Relaxed structures from a DFT study of interstitial Ti in HfZrO4 (P21)

They can include metastable forms and reference structures, such as a clean host or a free molecule. Learned potentials proposed many of the starting structures, and made any amorphous part.

A periodic cell (Hf32O128TiZr32, charge +4), relaxed in r2SCAN:
193
Lattice="10.1016 -10.1551 -0.0009 -10.1016 -10.1551 0.0009 -10.097 0 -10.5312" pbc="T T T"
Hf -3.815 -10.259 -10.485
Hf -14.015 -15.164 -10.408
Hf -19.039 -10.169 -10.361
Hf -13.963 -10.186 -10.352
Hf -8.926 -10.145 -10.371
Hf -13.988 -5.075 -10.353
Hf -8.926 -5.085 -10.368
Hf -8.932 -15.217 -10.349
O -12.854 -16.911 -9.967
O -7.907 -17.022 -9.839
O -2.814 -11.98 -9.778
O -12.95 -11.946 -9.794
O -7.869 -11.906 -9.802
O -7.905 -6.871 -9.842
O -12.925 -6.833 -9.815
O -7.927 -1.792 -9.806
O -5.187 -8.935 -9.557
O -15.324 -8.891 -9.391
O -0.18 -8.889 -9.361
O -10.327 -13.971 -9.309
O -5.249 -13.955 -9.313
O -10.295 -8.879 -9.335
O -10.278 -3.806 -9.33
O -5.262 -3.805 -9.293
O -5.271 -6.341 -9.2
O -10.307 -16.513 -9.121
O -5.238 -16.5 -9.12
O -15.344 -11.433 -9.099
O -10.271 -11.422 -9.119
O -5.191 -11.436 -9.129
O -0.218 -11.427 -9.097
O -10.28 -6.344 -9.136
O -2.822 -9.457 -8.744
O -7.907 -9.386 -8.659
O -7.938 -19.586 -8.626
O -13.018 -14.534 -8.621
O -7.951 -14.513 -8.612
O -2.882 -14.477 -8.602
O -12.991 -9.449 -8.612
Zr -3.841 -7.667 -8.58
O -7.92 -4.362 -8.608
Zr -8.88 -17.754 -8.104
Zr -8.926 -12.688 -8.054
Zr -3.876 -12.69 -8.053
Zr -13.965 -7.606 -8.075
Zr -8.944 -7.6 -8.091
Zr -8.906 -2.532 -8.059
Zr -13.972 -12.679 -8.044
Zr -11.308 -15.192 -7.762
Zr -6.252 -10.177 -7.833
Zr -1.156 -10.138 -7.777
Zr -6.222 -15.214 -7.745
Zr -16.33 -10.137 -7.744
Zr -11.291 -10.146 -7.734
Zr -11.298 -5.097 -7.743
Zr -6.259 -5.065 -7.714
O -7.22 -17.032 -7.196
O -12.26 -11.988 -7.177
O -7.235 -11.961 -7.181
O -12.247 -6.914 -7.195
O -7.213 -6.885 -7.162
O -7.224 -1.804 -7.173
O -2.368 -7.012 -7.136
O -4.891 -8.739 -7.013
O -2.347 -11.716 -6.933
O -9.95 -13.959 -6.676
O -4.877 -13.927 -6.654
O -14.98 -8.874 -6.704
O -9.896 -8.888 -6.681
O 0.133 -8.866 -6.676
O -9.934 -3.797 -6.671
O -4.875 -3.819 -6.635
O -9.914 -16.465 -6.515
O -4.855 -16.474 -6.478
O -14.959 -11.422 -6.466
O 0.177 -11.411 -6.495
O -9.901 -6.336 -6.466
O -9.902 -11.429 -6.449
O -4.936 -11.374 -6.437
O -4.864 -6.366 -6.279
O -2.208 -14.458 -5.989
O -7.27 -14.434 -5.98
O -12.286 -9.413 -5.974
O -7.247 -9.435 -6.043
O 2.831 -9.398 -5.993
O -2.222 -4.352 -5.975
O -7.271 -4.305 -5.982
O -2.345 -9.21 -5.917
Ti -3.668 -7.811 -5.839
Hf -6.223 -17.754 -5.453
Hf -11.293 -12.696 -5.44
Hf -6.262 -12.687 -5.429
Hf -1.09 -12.742 -5.442
Hf -6.48 -7.697 -5.431
Hf -11.275 -7.614 -5.435
Hf -0.91 -7.568 -5.389
Hf -6.241 -2.508 -5.44
Hf -8.906 -15.201 -5.103
Hf -3.885 -15.211 -5.094
Hf -3.66 -10.585 -5.069
Hf -8.948 -10.161 -5.117
Hf 1.216 -10.188 -5.094
Hf -13.974 -10.145 -5.116
Hf -8.95 -5.04 -5.09
Hf -3.921 -4.921 -5.024
O -2.855 -17.016 -4.603
O 2.191 -11.947 -4.555
O 2.171 -6.867 -4.599
O -2.858 -1.811 -4.552
O -7.841 -11.855 -4.482
O -4.797 -8.692 -4.533
O -7.927 -6.768 -4.534
O -2.74 -6.829 -4.549
O -2.773 -12.2 -4.421
O -10.232 -8.883 -4.07
O -0.161 -8.892 -4.079
O 4.867 -8.87 -4.123
O -0.196 -3.801 -4.068
O -0.211 -13.965 -4.044
O -5.261 -13.913 -4.039
O -5.292 -3.761 -4.035
O -5.259 -16.482 -3.894
O -0.191 -16.492 -3.871
O -10.27 -11.418 -3.865
O -0.191 -11.427 -3.865
O 4.868 -11.407 -3.878
O -0.159 -6.335 -3.867
O -5.132 -11.353 -3.802
O -5.138 -6.327 -3.741
O -7.71 -9.236 -3.509
O -2.87 -19.583 -3.387
O -7.945 -14.495 -3.369
O 2.166 -9.427 -3.373
O -2.954 -14.613 -3.289
O 2.151 -14.51 -3.337
O -2.858 -9.553 -3.33
O -2.885 -4.323 -3.34
Zr -3.864 -17.748 -2.835
Zr -8.964 -12.707 -2.794
Zr 1.18 -12.699 -2.763
Zr -8.921 -7.568 -2.795
Zr 1.197 -7.62 -2.784
Zr -3.889 -2.508 -2.781
Zr -3.854 -12.747 -2.664
Zr -3.851 -7.664 -2.702
Zr -6.239 -15.213 -2.495
Zr -1.205 -15.238 -2.467
Zr -11.299 -10.139 -2.488
Zr 3.863 -10.146 -2.51
Zr -6.241 -5.084 -2.452
Zr -1.192 -5.063 -2.453
Zr -6.335 -10.272 -2.416
Zr -1.17 -10.161 -2.435
O -2.116 -17.093 -1.969
O 2.885 -6.881 -1.965
O -7.258 -12.002 -1.867
O 2.876 -11.982 -1.919
O -2.173 -11.95 -1.858
O -7.223 -6.881 -1.903
O -2.155 -6.894 -1.941
O -2.217 -1.766 -1.866
O -4.965 -8.933 -1.535
O 5.226 -8.906 -1.511
O -4.919 -13.975 -1.361
O 0.16 -13.962 -1.375
O -9.886 -8.896 -1.442
O 0.165 -8.877 -1.401
O -4.868 -3.836 -1.391
O 0.165 -3.81 -1.408
O -4.848 -16.502 -1.232
O 0.216 -16.491 -1.21
O 5.214 -11.459 -1.218
O -9.923 -11.435 -1.193
O 0.197 -11.424 -1.182
O 0.19 -6.339 -1.208
O -4.893 -11.466 -1.136
O -4.843 -6.396 -1.143
O 2.809 -9.381 -0.762
O 2.83 -14.475 -0.688
O -2.259 -14.416 -0.734
O -7.296 -9.429 -0.718
O 7.911 -9.382 -0.748
O -2.26 -9.346 -0.715
O -2.208 -4.332 -0.709
O 2.828 -4.341 -0.708
Hf 3.822 -7.618 -0.261
Hf -1.097 -17.782 -0.239
Hf 3.847 -12.714 -0.174
Hf -6.243 -7.628 -0.177
Hf -1.178 -7.605 -0.163
Hf -1.169 -2.565 -0.169
Hf -6.261 -12.715 -0.104
Hf -1.171 -12.685 -0.149

A periodic cell (Hf16O64TiZr16, charge +2, atomic moments summing to 1.8 μB), relaxed in r2SCAN:
97
Lattice="-0.0046 0 10.5321 10.0993 0 5.2652 -0.0023 10.1551 5.266" pbc="T T T"
O 2.208 0.689 1.925
Zr 1.259 2.504 2.51
Zr 3.922 0.025 2.817
O 2.945 3.234 3.375
O 0.155 6.307 3.654
O 5.296 1.25 3.894
O 0.243 1.282 3.916
O 0.227 3.793 4.075
O 2.855 5.833 4.527
O 2.884 0.738 4.573
O 7.978 0.662 4.605
Hf 3.936 2.509 5.127
Hf 1.242 5.019 5.391
O 2.275 3.26 5.994
O 7.331 3.301 6.034
O 2.225 8.351 5.953
O 9.952 1.217 6.521
O 4.908 1.256 6.488
O 4.866 6.334 6.46
O 4.916 3.785 6.689
O 2.222 5.761 7.148
O 2.178 0.693 7.191
O 7.253 0.707 7.19
O 7.246 5.819 7.162
Zr 6.269 2.518 7.75
Zr 1.37 7.554 7.72
Zr 6.218 7.618 7.712
Zr 1.257 2.505 7.755
Zr 8.913 4.988 7.974
Zr 3.868 0.027 8.081
Zr 8.963 0.108 8.136
Zr 3.918 5.051 8.053
O 7.918 8.386 8.537
O 7.981 3.2 8.647
O 2.946 8.382 8.622
O 2.924 3.262 8.658
O 5.256 1.262 9.149
O 5.217 6.332 9.129
O 0.232 1.267 9.168
O 5.299 8.868 9.336
O 0.204 3.809 9.369
O 5.305 3.806 9.355
O 0.152 8.892 9.367
O 7.885 5.801 9.734
O 2.754 5.911 9.732
O 2.859 0.741 9.836
O 7.921 0.793 9.856
Hf 8.964 7.553 10.062
Hf 3.895 7.628 10.339
Hf 3.942 2.518 10.371
Hf 8.976 2.557 10.402
Hf 1.281 4.974 10.733
Hf 6.256 5.095 10.697
Hf 1.191 10.132 10.696
Hf 6.285 10.133 10.71
O 2.216 8.352 11.202
O 2.282 3.259 11.276
O 7.322 8.286 11.291
O 7.379 3.411 11.351
O 10.01 6.335 11.482
O 4.897 1.267 11.748
O 4.859 6.345 11.728
O 9.933 1.25 11.753
O 4.921 3.806 11.928
O 4.834 8.91 11.888
O 10.016 3.762 11.954
O 9.92 8.831 12.012
O 7.24 0.719 12.439
O 2.226 5.755 12.425
O 7.28 5.901 12.466
Ti 8.694 7.347 12.64
Zr 1.246 7.6 12.939
Zr 6.227 2.509 13.003
Zr 6.012 7.662 13.011
Zr 8.962 0.038 13.314
Zr 8.874 4.797 13.35
Zr 3.888 5.041 13.341
O 2.94 8.302 13.842
O 7.942 3.077 13.965
O 7.8 8.443 13.964
O 10.02 6.457 14.067
O 5.229 6.33 14.396
O 5.29 3.789 14.606
O 0.266 8.873 14.551
O 5.216 8.898 14.6
O 7.892 5.758 15.091
Hf 3.884 7.606 15.627
Hf 8.965 2.47 15.7
Hf 8.931 7.582 15.671
Hf 6.251 5.061 15.977
Hf 1.202 10.13 15.976
Hf 6.262 10.132 15.973
O 7.242 8.342 16.488
O 9.996 6.281 16.837
O 9.994 3.73 17.227
O 9.919 8.844 17.209
O 4.871 8.884 17.196

A periodic cell (Hf16O64TiZr16), relaxed in r2SCAN:
97
Lattice="-0.0046 0 10.5321 10.0993 0 5.2652 -0.0023 10.1551 5.266" pbc="T T T"
O 2.187 0.686 1.923
Zr 1.25 2.497 2.543
O 2.918 3.266 3.457
O 0.175 6.318 3.846
O 0.166 1.233 3.858
O 5.216 1.262 3.899
O 0.201 3.798 4.061
O 7.817 0.725 4.519
O 2.828 5.837 4.546
O 2.825 0.771 4.572
Hf 3.891 2.547 5.145
Hf 1.169 5.076 5.429
O 2.234 3.328 6.015
O 7.236 3.328 6.009
O 2.225 8.276 6.028
O 9.972 1.245 6.363
O 4.858 1.256 6.509
O 4.843 6.327 6.466
O 4.849 3.787 6.716
O 7.248 0.736 7.148
O 2.163 0.719 7.181
O 2.145 5.765 7.205
O 7.214 5.775 7.195
Zr 1.129 2.531 7.66
Zr 6.242 2.543 7.747
Zr 6.218 7.595 7.747
Zr 1.194 7.587 7.779
Zr 8.946 5.038 8.023
Zr 3.841 0.029 8.104
Zr 3.837 5.07 8.098
Zr 3.864 10.149 8.084
O 7.983 3.209 8.57
O 7.907 8.296 8.618
O 2.875 8.35 8.648
O 2.786 3.307 8.809
O 0.12 1.223 9.083
O 0.16 6.334 9.143
O 5.226 6.338 9.133
O 5.245 1.262 9.157
O 0.148 3.786 9.307
O 5.284 3.822 9.319
O 0.183 8.865 9.349
O 5.232 8.877 9.36
O 7.883 0.714 9.815
O 7.916 5.773 9.8
O 2.837 5.898 9.807
O 2.775 0.876 9.883
Hf 8.919 2.524 10.347
Ti 1.311 2.411 10.359
Hf 4.023 2.574 10.416
Hf 3.873 7.622 10.39
Hf 8.88 7.551 10.365
Hf 6.254 5.077 10.716
Hf 1.205 5.151 10.732
Hf 1.17 10.14 10.695
Hf 6.186 10.131 10.726
O 7.25 3.243 11.205
O 7.234 8.348 11.24
O 2.2 8.38 11.26
O 2.528 3.561 11.504
O 9.883 1.24 11.695
O 4.867 6.336 11.717
O 9.912 6.334 11.731
O 4.858 1.248 11.766
O 9.865 3.807 11.887
O 4.994 3.818 11.986
O 9.918 8.84 11.968
O 4.845 8.882 11.984
O 7.202 0.689 12.445
O 7.246 5.813 12.424
O 2.184 5.928 12.456
Zr 6.234 2.509 13.033
Zr 1.161 7.644 13.018
Zr 6.218 7.604 13.016
Zr 3.821 5.031 13.303
Zr 8.922 5.071 13.328
Zr 8.918 10.148 13.324
O 7.893 3.276 13.864
O 7.919 8.34 13.882
O 2.803 8.44 13.97
O 5.191 6.332 14.368
O 5.249 3.801 14.642
O 0.116 8.829 14.603
O 5.218 8.879 14.614
O 7.853 5.841 15.076
Hf 8.784 2.473 15.59
Hf 3.882 7.585 15.631
Hf 8.9 7.606 15.627
Hf 6.205 5.084 15.975
Hf 1.148 9.968 15.976
Hf 6.229 10.127 15.98
O 7.235 8.341 16.502
O 9.87 6.332 17.011
O 10.071 3.745 17.119
O 4.858 8.866 17.219
O 9.899 8.867 17.202
Zr 8.891 10.122 18.582

A periodic cell (Hf32O128TiZr32, charge +1, atomic moments summing to 0.9 μB), relaxed in r2SCAN:
193
Lattice="10.1016 -10.1551 -0.0009 -10.1016 -10.1551 0.0009 -10.097 0 -10.5312" pbc="T T T"
Hf -13.969 -15.226 -10.382
Hf -8.928 -15.206 -10.379
Hf -19.01 -10.171 -10.407
Hf -8.916 -10.154 -10.368
Hf -13.976 -10.15 -10.373
Hf -3.87 -10.145 -10.378
Hf -13.97 -5.064 -10.366
Hf -8.917 -5.072 -10.38
O -7.846 -16.961 -9.871
O -12.943 -6.872 -9.856
O -2.858 -6.879 -9.864
O -12.955 -11.945 -9.837
O -7.892 -11.945 -9.832
O -2.831 -11.939 -9.838
O -7.886 -6.86 -9.835
O -7.886 -1.807 -9.834
O -10.285 -8.875 -9.356
O -0.195 -8.91 -9.44
O -5.248 -13.963 -9.335
O -10.292 -13.94 -9.325
O -15.337 -8.876 -9.341
O -5.242 -8.878 -9.339
O -10.287 -3.806 -9.347
O -5.23 -3.795 -9.348
O -10.325 -16.477 -9.192
O -5.228 -16.5 -9.126
O -15.344 -11.408 -9.122
O -10.28 -11.412 -9.13
O -5.223 -11.417 -9.14
O -0.161 -11.433 -9.142
O -10.273 -6.341 -9.148
O -5.228 -6.334 -9.144
O -7.92 -19.598 -8.658
O -12.974 -14.513 -8.625
O -7.943 -14.514 -8.619
O -2.883 -14.524 -8.625
O -12.985 -9.44 -8.628
O -7.941 -9.442 -8.619
O -2.889 -9.428 -8.641
O -7.928 -4.354 -8.624
Zr -8.941 -17.78 -8.244
Zr -13.96 -12.675 -8.08
Zr -8.908 -12.668 -8.07
Zr -3.874 -12.688 -8.078
Zr -13.931 -7.599 -8.1
Zr -8.906 -7.6 -8.08
Zr -3.882 -7.601 -8.094
Zr -8.91 -2.536 -8.078
Zr -1.205 -10.178 -7.798
Zr -11.264 -5.069 -7.761
Zr -11.281 -15.212 -7.739
Zr -6.247 -15.22 -7.734
Zr -16.332 -10.127 -7.746
Zr -11.272 -10.131 -7.747
Zr -6.232 -10.136 -7.746
Zr -6.229 -5.069 -7.746
O -12.261 -11.967 -7.197
O -7.204 -11.961 -7.197
O -2.168 -12.003 -7.199
O -12.226 -6.915 -7.22
O -7.194 -6.901 -7.204
O -2.174 -6.877 -7.218
O -7.255 -17.074 -7.073
O -7.252 -1.751 -7.137
O 0.084 -8.866 -6.829
O -9.916 -13.944 -6.656
O -4.872 -13.95 -6.681
O -14.962 -8.866 -6.672
O -9.909 -8.875 -6.69
O -4.871 -8.87 -6.684
O -9.909 -3.808 -6.683
O -4.869 -3.787 -6.683
O -4.783 -16.458 -6.509
O -14.956 -11.401 -6.481
O -9.904 -11.408 -6.479
O -4.853 -11.412 -6.474
O 0.159 -11.443 -6.469
O -9.888 -6.335 -6.485
O -4.846 -6.328 -6.476
O -9.881 -16.496 -6.446
O -2.181 -14.492 -5.987
O -7.258 -14.434 -5.996
O -12.294 -9.411 -5.979
O -7.242 -9.401 -5.977
O -2.257 -9.426 -6.02
O -7.241 -4.324 -5.982
O -2.206 -4.31 -5.981
O 2.783 -9.327 -5.927
Ti 1.403 -7.813 -5.642
Hf -11.286 -12.662 -5.452
Hf -1.32 -7.669 -5.494
Hf -11.257 -7.605 -5.453
Hf -6.176 -2.55 -5.452
Hf -6.01 -17.704 -5.428
Hf -6.222 -12.675 -5.445
Hf -1.197 -12.721 -5.445
Hf -6.215 -7.605 -5.449
Hf -3.841 -15.199 -5.095
Hf -8.931 -15.078 -5.063
Hf -13.953 -10.16 -5.099
Hf -3.902 -10.156 -5.105
Hf -8.921 -10.137 -5.115
Hf -8.919 -5.072 -5.111
Hf -3.876 -5.056 -5.101
Hf 1.204 -10.399 -5.049
O -2.825 -17.023 -4.588
O -7.905 -11.936 -4.578
O -2.842 -11.938 -4.566
O -7.893 -6.873 -4.59
O -2.86 -6.828 -4.553
O -2.857 -1.793 -4.574
O 2.239 -12.063 -4.513
O -7.662 -16.802 -4.435
O -0.068 -8.86 -4.242
O -5.237 -13.952 -4.085
O -0.184 -13.961 -4.073
O -10.286 -8.867 -4.09
O -5.231 -8.871 -4.071
O 4.882 -8.879 -4.063
O -5.241 -3.801 -4.068
O -0.22 -3.764 -4.055
O -5.131 -16.476 -3.857
O -0.173 -16.491 -3.886
O -10.287 -11.397 -3.882
O -5.23 -11.414 -3.862
O 4.874 -11.42 -3.874
O -5.231 -6.335 -3.872
O -0.071 -6.345 -3.892
O -0.162 -11.454 -3.825
O -2.88 -19.598 -3.363
O -2.864 -14.491 -3.365
O -7.929 -14.416 -3.351
O -7.936 -9.441 -3.361
O -2.837 -9.4 -3.396
O 2.147 -14.571 -3.329
O 2.182 -9.486 -3.327
O -2.885 -4.366 -3.347
Zr -3.831 -17.766 -2.786
Zr -3.873 -12.681 -2.799
Zr -8.924 -12.635 -2.791
Zr -8.906 -7.595 -2.819
Zr -3.87 -7.592 -2.8
Zr 1.226 -7.638 -2.77
Zr -3.86 -2.532 -2.794
Zr 1.206 -12.736 -2.741
Zr -6.246 -15.233 -2.498
Zr -1.166 -15.22 -2.491
Zr -1.192 -10.161 -2.47
Zr -11.279 -10.135 -2.486
Zr -6.237 -10.131 -2.474
Zr 3.889 -10.148 -2.461
Zr -6.228 -5.072 -2.471
Zr -1.167 -5.084 -2.489
O -2.134 -17.047 -1.952
O -2.163 -11.96 -1.922
O 2.904 -11.98 -1.912
O -7.22 -11.944 -1.912
O -7.179 -6.917 -1.946
O -2.136 -6.915 -1.95
O 2.921 -6.901 -1.901
O -2.154 -1.828 -1.935
O -9.914 -8.882 -1.451
O -4.88 -13.964 -1.435
O 0.17 -13.966 -1.392
O -4.852 -8.882 -1.417
O 0.165 -8.893 -1.435
O 5.241 -8.877 -1.404
O -4.864 -3.804 -1.4
O 0.186 -3.807 -1.421
O -4.839 -16.492 -1.212
O 0.219 -16.493 -1.229
O -9.916 -11.42 -1.209
O -4.854 -11.421 -1.203
O 0.197 -11.431 -1.188
O 5.258 -11.421 -1.205
O -4.838 -6.337 -1.207
O 0.205 -6.348 -1.207
O -2.205 -14.479 -0.721
O 2.836 -14.461 -0.723
O -7.246 -9.39 -0.716
O -2.204 -9.415 -0.719
O 2.846 -9.396 -0.706
O 7.886 -9.396 -0.74
O -2.195 -4.343 -0.72
O 2.854 -4.333 -0.725
Hf -1.178 -17.76 -0.208
Hf -6.222 -12.698 -0.185
Hf -1.182 -12.685 -0.163
Hf 3.885 -12.687 -0.17
Hf -6.202 -7.606 -0.187
Hf -1.166 -7.614 -0.188
Hf 3.89 -7.602 -0.172
Hf -1.179 -2.549 -0.188

A periodic cell (Hf16O64TiZr16, charge +1, atomic moments summing to 0.9 μB), relaxed in r2SCAN:
97
Lattice="-0.0046 0 10.5321 10.0993 0 5.2652 -0.0023 10.1551 5.266" pbc="T T T"
O 2.13 0.731 1.85
Zr 1.221 2.527 2.477
O 2.88 3.4 3.325
O 0.08 1.304 3.816
O 0.212 6.37 3.802
O 5.089 1.232 3.94
O 0.193 3.825 4.055
O 2.573 1.021 4.362
Hf 3.879 2.703 5.033
Hf 1.003 0.07 5.382
Hf 1.183 5.102 5.396
O 2.227 8.412 5.947
O 7.3 3.328 5.971
O 2.233 3.373 5.975
O 9.897 1.29 6.425
O 4.881 6.343 6.423
O 4.859 1.292 6.46
O 4.895 3.817 6.615
O 2.252 0.739 7.006
O 2.181 5.833 7.127
O 7.227 0.746 7.19
O 7.237 5.827 7.16
Zr 1.217 2.551 7.696
Zr 6.234 2.557 7.718
Zr 1.182 7.633 7.696
Zr 6.249 7.622 7.721
Zr 8.912 0.004 8.029
Zr 3.86 5.058 7.981
Zr 8.937 5.091 8.033
Zr 3.817 10.13 7.992
Zr 3.914 0.019 8.184
O 2.917 3.233 8.576
O 7.911 3.291 8.618
O 2.877 8.296 8.568
O 7.889 8.394 8.651
O 0.208 1.272 9.08
O 5.224 6.326 9.063
O 0.194 6.352 9.098
O 5.292 1.295 9.173
O 0.215 3.812 9.307
O 5.248 3.825 9.302
O 0.19 8.895 9.293
O 5.143 8.887 9.47
O 2.825 5.736 9.739
O 7.909 0.735 9.848
O 2.821 0.815 9.81
O 7.917 5.838 9.797
Hf 8.903 2.57 10.332
Hf 3.857 7.402 10.306
Hf 8.963 7.62 10.332
Hf 3.893 2.574 10.364
Hf 1.156 0.028 10.662
Hf 6.24 0.012 10.718
Hf 6.277 5.045 10.677
Hf 1.154 5.066 10.683
Hf 6.372 10.11 10.721
Ti 3.715 10.031 10.787
O 2.297 8.513 11.14
O 2.225 3.324 11.245
O 7.242 3.268 11.248
O 7.333 8.364 11.266
O 4.842 1.279 11.738
O 9.857 1.31 11.741
O 4.929 6.331 11.688
O 9.919 6.357 11.688
O 4.882 3.812 11.925
O 9.939 3.82 11.911
O 9.929 8.903 11.896
O 4.95 8.896 12.026
O 2.256 5.946 12.323
O 7.244 5.789 12.425
O 7.172 0.708 12.487
Zr 6.22 2.533 13.012
Zr 6.267 7.611 13.014
Zr 1.203 7.664 12.97
Zr 8.913 0.028 13.316
Zr 3.887 5.139 13.278
Zr 8.936 5.082 13.294
O 7.941 3.266 13.856
O 7.942 8.345 13.882
O 2.879 8.362 13.881
O 5.241 6.356 14.363
O 5.288 3.833 14.554
O 0.184 8.9 14.557
O 5.253 8.883 14.658
O 2.851 5.851 15.044
O 7.918 0.814 15.052
O 7.917 5.838 15.067
Hf 8.945 2.572 15.604
Hf 3.873 7.613 15.635
Hf 8.925 7.614 15.603
Hf 6.265 5.1 15.943
O 7.282 8.364 16.513
O 9.927 6.363 16.972
O 9.956 3.819 17.203
O 4.895 8.874 17.225
O 9.928 8.902 17.172

A periodic cell (Hf16O64TiZr16, charge +3, atomic moments summing to 0.9 μB), relaxed in r2SCAN:
97
Lattice="-0.0046 0 10.5321 10.0993 0 5.2652 -0.0023 10.1551 5.266" pbc="T T T"
O 2.225 0.764 1.809
Zr 1.172 2.538 2.433
O 2.85 3.137 3.34
O 0.206 1.258 3.85
O 5.161 1.314 3.802
O 0.142 6.373 3.875
O 0.175 3.812 4.061
O 2.795 0.486 4.403
O 2.728 5.91 4.566
Hf 3.679 2.123 5.038
Hf 6.274 0.007 5.41
Hf 0.921 5.152 5.4
O 2.325 3.438 5.928
Ti 3.633 4.856 5.913
O 7.285 3.268 6.016
O 2.247 8.388 5.967
O 4.933 1.299 6.421
O 9.92 1.259 6.425
O 4.827 6.332 6.364
O 2.333 0.96 6.925
O 5.003 3.925 7.029
O 7.257 0.722 7.145
O 2.214 5.717 7.14
O 7.205 5.814 7.184
Zr 1.23 7.611 7.727
Zr 6.253 7.628 7.726
Zr 6.271 2.515 7.805
Zr 1.187 2.574 7.757
Zr 3.881 10.082 7.927
Zr 3.885 0.047 7.997
Zr 8.898 5.098 8.067
Zr 3.882 5.059 8.47
O 2.973 8.217 8.55
O 7.937 8.335 8.601
O 2.846 3.253 8.707
O 7.92 3.298 8.654
O 0.207 1.279 9.089
O 5.215 1.264 9.092
O 0.216 6.339 9.12
O 5.308 6.368 9.21
O 0.157 3.807 9.338
O 0.228 8.87 9.287
O 5.279 8.93 9.274
O 5.178 3.776 9.61
O 2.825 0.722 9.729
O 7.914 0.77 9.777
O 7.926 5.811 9.862
O 2.79 5.923 9.963
Hf 8.936 2.512 10.342
Hf 3.821 2.437 10.443
Hf 3.911 7.688 10.389
Hf 8.898 7.653 10.356
Hf 1.121 5.089 10.738
Hf 1.105 10.109 10.687
Hf 6.278 5.072 10.798
O 7.255 8.397 11.224
O 2.227 3.349 11.269
O 7.333 3.275 11.291
O 2.213 8.403 11.265
O 4.914 1.2 11.674
O 9.928 1.278 11.745
O 4.834 6.331 11.735
O 9.859 6.39 11.77
O 9.956 3.824 11.938
O 4.876 8.909 11.893
O 9.957 8.884 11.907
O 4.977 3.756 12.173
O 7.26 0.674 12.385
O 2.108 5.764 12.524
O 7.229 5.832 12.483
Zr 6.344 2.417 12.973
Zr 1.2 7.61 12.993
Zr 6.22 7.621 12.997
Zr 3.843 5.029 13.307
Zr 8.936 10.141 13.281
Zr 8.922 5.113 13.351
O 2.884 8.396 13.847
O 7.944 8.347 13.868
O 7.789 3.4 14.001
O 5.178 6.355 14.343
O 5.273 8.92 14.52
O 0.187 8.893 14.569
O 7.871 0.814 14.999
O 4.817 3.97 15.078
O 7.948 5.872 15.092
Hf 3.913 7.737 15.541
Hf 8.94 2.535 15.634
Hf 8.947 7.637 15.602
Hf 1.175 10.135 15.943
Hf 6.279 10.123 15.898
Hf 6.424 5.007 15.991
O 7.273 8.351 16.484
O 9.888 6.367 17.008
O 4.901 8.841 17.117
O 9.89 3.811 17.2
O 9.931 8.892 17.172
Zr 8.953 10.144 18.579
